Relaxed point defects in SiO2 (C2/c)

Each is one defect in a periodic cell, named by the atoms that it adds and removes. Nearby atoms may have rearranged, and its site needn't be the most stable one. Unless it was free, the lattice is the bulk crystal's, which may come from another functional.

One interstitial F atom (FO64Si32, charge -1), loosely relaxed in r2SCAN:
97
Lattice="7.0929 -6.1982 6.2062 7.0929 6.1982 6.2062 -7.2039 -6.1982 6.2052" pbc="T T T"
O 0.297 -1.525 2.691
Si 1.848 -1.967 2.85
O -2.029 -2.642 3.24
Si -1.074 -1.365 3.535
O 3.176 1.463 3.48
O 2.445 -1.258 4.176
O -0.738 -1.312 5.113
O 5.531 1.579 5.696
Si 6.304 4.877 5.712
O -5.063 -4.747 5.816
Si 2.758 -1.352 5.757
O 2.08 -4.69 5.867
Si -3.506 -4.308 5.926
Si 3.629 -4.247 5.948
O 3.72 -2.629 6.039
O 3.498 -0.016 6.234
O 6.974 -3.537 6.347
O -0.272 -3.594 6.352
O 3.261 2.604 6.409
Si -0.167 -1.978 6.455
Si 7.068 -1.922 6.484
O 1.393 -1.563 6.6
Si 0.683 -4.87 6.657
Si 4.245 1.337 6.655
O -2.909 -4.963 7.274
O 4.273 -4.898 7.272
O 7.484 1.349 7.305
O 2.596 -7.611 7.747
O -1.003 -1.46 7.736
O -4.537 -7.647 7.756
O 6.217 -1.457 7.774
O 8.116 -4.971 8.23
O 4.632 1.268 8.218
O 0.952 -4.905 8.254
Si 8.219 1.297 8.767
O 0.24 -7.749 8.925
Si -2.64 -4.871 8.865
Si 4.542 -4.866 8.868
O 3.829 -1.553 8.918
Si 1.796 -8.182 9.029
Si -1.862 -1.928 9.02
Si 5.388 -1.971 9.061
O 5.492 -3.586 9.174
O -1.757 -3.542 9.162
O 9.066 2.638 9.219
O -1.851 -6.184 9.334
O 5.274 -6.218 9.297
O 1.712 -0.018 9.28
O 8.62 -2.697 9.438
O -2.064 -8.808 9.541
O 1.506 -2.631 9.478
O 8.598 -0.108 9.503
Si 5.271 1.937 9.55
Si 8.709 -4.307 9.576
Si 1.596 -4.248 9.575
O 3.145 -4.693 9.659
O 6.821 1.588 9.688
Si -1.108 -7.526 9.791
Si 9.513 -1.38 9.762
Si 2.461 -1.348 9.759
O -1.25 -1.235 10.34
O 2.389 -7.553 10.374
O 5.966 -1.303 10.401
O 4.418 1.404 10.837
O 0.779 -4.769 10.87
O 7.883 -4.796 10.872
O 11.538 1.426 10.862
O 9.909 -1.358 11.326
O 2.773 -1.246 11.339
O -0.764 -7.439 11.369
Si 2.785 -7.574 11.939
O 5.487 -4.61 12.043
Si 6.298 -1.364 11.98
Si -0.112 -4.218 12.109
O 3.72 -6.313 12.193
Si 7.037 -4.266 12.165
O 0.058 -2.602 12.162
O 3.665 -8.898 12.266
O 7.246 -2.647 12.272
O 7.053 -0.026 12.43
O 14.14 0.022 12.373
O 3.252 -3.549 12.483
Si 3.374 -1.959 12.661
Si 10.497 -1.983 12.675
Si 0.643 -11.071 12.844
O 1.413 -7.659 12.814
O 4.925 -1.517 12.821
O 12.05 -1.543 12.787
Si 4.073 -4.905 12.941
O 7.68 -4.944 13.49
F 2.528 -5.319 13.924
O 4.77 -4.869 14.423
O 3.678 -7.68 15.089
Si 8.058 -4.866 15.054
O 9.037 -3.595 15.299
Si 5.199 -4.226 15.808
O 6.762 -4.621 15.997

One interstitial F atom (FO64Si32, charge +1), loosely relaxed in r2SCAN:
97
Lattice="7.0929 -6.1982 6.2062 7.0929 6.1982 6.2062 -7.2039 -6.1982 6.2052" pbc="T T T"
O 0.356 -1.531 2.785
Si 1.918 -1.968 2.895
O -1.945 -2.634 3.469
O 3.179 1.545 3.49
Si -0.971 -1.266 3.643
O 2.522 -1.312 4.233
O -0.686 -1.24 5.211
Si 6.367 4.899 5.624
O -5.116 -4.68 5.813
Si 2.833 -1.391 5.817
O 5.603 1.55 5.822
O 2.101 -4.718 5.852
Si 3.656 -4.289 5.981
Si -3.567 -4.24 5.955
O 3.778 -2.676 6.113
O -0.038 -6.219 6.229
O 7.019 -6.173 6.181
O -0.229 -3.593 6.329
O 3.554 -0.041 6.281
O 3.249 2.577 6.335
O 6.873 -3.558 6.374
Si -0.086 -1.989 6.504
Si 6.97 -1.94 6.451
Si 0.712 -4.878 6.667
O 1.465 -1.587 6.656
Si 4.25 1.334 6.674
O 4.273 -4.981 7.304
O -2.95 -4.877 7.291
O 7.767 1.372 7.276
O 2.502 -7.629 7.665
O -4.504 -7.635 7.795
O -0.952 -1.473 7.754
O 6.186 -1.405 7.759
F 5.09 4.048 7.886
O 8.114 -4.998 8.222
O 0.999 -4.907 8.255
O 4.573 1.361 8.262
Si 8.129 1.357 8.843
O 0.19 -7.741 8.926
Si -2.645 -4.86 8.876
Si 4.557 -4.847 8.89
Si 1.745 -8.147 9.015
Si -1.818 -1.991 8.997
O 3.84 -1.514 8.971
Si 5.396 -1.948 9.062
O -1.674 -3.59 9.2
O 5.508 -3.563 9.159
O 8.85 -0.021 9.194
O 9.088 2.612 9.197
O -1.93 -6.22 9.306
O 8.561 -2.668 9.328
O 1.715 0.013 9.335
O -2.127 -8.856 9.446
O 5.307 -6.178 9.395
Si 8.708 -4.277 9.532
O 1.496 -2.611 9.478
Si 1.616 -4.227 9.575
Si 9.52 -1.398 9.617
Si 5.218 1.879 9.627
O 3.175 -4.643 9.7
O 6.769 1.497 9.718
Si -1.19 -7.565 9.753
Si 2.456 -1.334 9.785
O 2.421 -7.456 10.302
O -1.224 -1.214 10.289
O 6.033 -1.283 10.384
O 7.906 -4.775 10.838
O 0.791 -4.749 10.865
O 4.374 1.396 10.896
O 11.547 1.391 10.882
O 9.775 -1.355 11.22
O -0.887 -7.493 11.337
O 2.735 -1.282 11.378
Si 2.702 -7.526 11.897
O 5.563 -4.646 12.048
Si 6.319 -1.362 11.973
Si -0.047 -4.22 12.131
O 3.637 -8.823 12.197
Si 7.125 -4.26 12.157
O 0.02 -2.591 12.208
O 7.28 -2.643 12.275
O 3.46 -6.2 12.37
O 11.915 -1.49 12.507
O 3.236 -3.578 12.589
Si 10.298 -2.021 12.562
O 1.322 -7.697 12.721
Si 3.376 -1.964 12.69
O 4.937 -1.555 12.788
Si 0.603 -11.047 12.852
Si 4.187 -4.864 12.868
O 7.756 -4.956 13.466
O 4.49 -4.969 14.455
O 3.717 -7.806 15.051
Si 8.056 -4.86 15.053
O 8.997 -3.56 15.329
Si 5.113 -4.272 15.768
O 6.681 -4.658 15.877

One interstitial F atom (FO64Si32, atomic moments summing to 0.9 μB), loosely relaxed in r2SCAN:
97
Lattice="7.0929 -6.1982 6.2062 7.0929 6.1982 6.2062 -7.2039 -6.1982 6.2052" pbc="T T T"
O 0.336 -1.383 2.807
Si 1.856 -1.924 2.862
O -1.986 -2.639 3.356
O 3.217 1.546 3.494
Si -1.064 -1.303 3.595
O 2.535 -1.303 4.179
O -0.785 -1.235 5.178
Si 6.322 4.922 5.701
O -5.062 -4.646 5.825
O 2.063 -4.648 5.819
Si 2.787 -1.355 5.771
O 5.629 1.38 5.82
Si -3.502 -4.231 5.955
Si 3.621 -4.235 5.957
O 3.753 -2.622 6.084
O 3.455 0.014 6.24
O -0.284 -3.58 6.31
O 6.882 -3.595 6.351
O 3.395 2.66 6.353
Si -0.156 -1.97 6.46
Si 6.999 -1.979 6.461
Si 0.681 -4.849 6.635
O 1.404 -1.576 6.578
Si 4.256 1.325 6.683
O 7.918 1.209 7.212
O -2.902 -4.895 7.293
O 4.218 -4.914 7.285
F 6.245 3.012 7.668
O -4.548 -7.625 7.754
O 2.62 -7.626 7.76
O -0.967 -1.456 7.751
O 6.187 -1.454 7.757
O 0.973 -4.889 8.223
O 8.155 -4.921 8.233
O 4.488 1.247 8.284
Si 8.116 1.324 8.819
O 0.244 -7.724 8.919
Si -2.607 -4.854 8.88
Si 4.51 -4.853 8.87
O 3.818 -1.556 8.934
Si 1.799 -8.15 9.049
Si -1.774 -1.972 9.04
Si 5.376 -1.975 9.055
O 8.984 2.657 9.146
O -1.646 -3.581 9.2
O 5.486 -3.591 9.171
O -1.88 -6.208 9.316
O 5.214 -6.215 9.328
O 1.714 0.006 9.314
O 8.902 0.013 9.286
O -2.081 -8.831 9.438
O 8.62 -2.628 9.426
O 1.471 -2.607 9.461
Si 1.577 -4.225 9.56
Si 8.751 -4.24 9.561
Si 5.204 1.921 9.564
O 3.134 -4.646 9.691
Si 9.576 -1.355 9.745
O 6.734 1.411 9.66
Si -1.132 -7.551 9.754
Si 2.445 -1.343 9.76
O -1.129 -1.241 10.322
O 2.413 -7.482 10.377
O 5.992 -1.309 10.383
O 0.756 -4.751 10.84
O 7.937 -4.759 10.856
O 4.404 1.424 10.882
O 11.529 1.439 10.869
O -0.815 -7.514 11.335
O 2.748 -1.287 11.347
O 9.822 -1.303 11.337
Si 2.727 -7.547 11.961
O 5.574 -4.663 12.044
Si 6.302 -1.35 11.966
O 0.053 -2.637 12.133
Si -0.052 -4.304 12.175
Si 7.131 -4.246 12.158
O 3.699 -8.812 12.261
O 7.247 -2.633 12.282
O 3.456 -6.197 12.409
O -0.044 -0.015 12.389
O 7.05 -0.007 12.404
O 3.256 -3.565 12.57
Si 3.371 -1.951 12.675
Si 10.505 -1.923 12.651
O 12.024 -1.37 12.693
O 1.356 -7.767 12.79
O 4.924 -1.522 12.798
Si 0.659 -11.049 12.856
Si 4.195 -4.856 12.868
O 7.761 -4.927 13.474
O 4.498 -4.929 14.454
O 3.761 -7.767 15.149
Si 8.064 -4.853 15.06
O 9.006 -3.566 15.359
Si 5.127 -4.246 15.769
O 6.685 -4.663 15.885
